Relaxed surfaces of ZnSnO2 (P21/c)

Miller indices refer to the conventional cell with roughly a = 9.1 Å, b = 5.7 Å, c = 5.2 Å, beta = 92.9°. A slab's termination, or an adsorbate's site, needn't be the most stable one. Unless it was free, the lattice is the bulk crystal's, which may come from another functional.

A (100) slab (16 O, 8 Sn and 8 Zn atoms), relaxed in r2SCAN:
32
Lattice="5.3808 0 0 0 5.6722 0 0 0 28.5401" pbc="T T F"
Sn 1.472 0.274 7.136
Sn 4.163 2.562 7.136
O 3.344 0.783 7.883
O 0.654 2.053 7.883
O 3.579 3.46 8.969
O 0.889 5.048 8.969
Zn 1.557 3.222 9.132
Zn 4.247 5.286 9.132
Zn 1.138 0.384 10.667
Zn 3.829 2.452 10.667
O 4.498 0.627 10.829
O 1.807 2.209 10.829
O 4.735 3.631 11.908
O 2.045 4.877 11.908
Sn 1.216 3.109 12.661
Sn 3.907 5.399 12.661
Sn 1.356 0.273 15.879
Sn 4.046 2.563 15.879
O 3.218 0.795 16.632
O 0.527 2.041 16.632
O 3.455 3.463 17.711
O 0.765 5.045 17.711
Zn 1.434 3.22 17.873
Zn 4.124 5.288 17.873
Zn 1.015 0.386 19.408
Zn 3.706 2.45 19.408
O 4.373 0.624 19.571
O 1.683 2.212 19.571
O 4.609 3.619 20.658
O 1.918 4.889 20.658
Sn 1.1 3.11 21.404
Sn 3.79 5.398 21.404
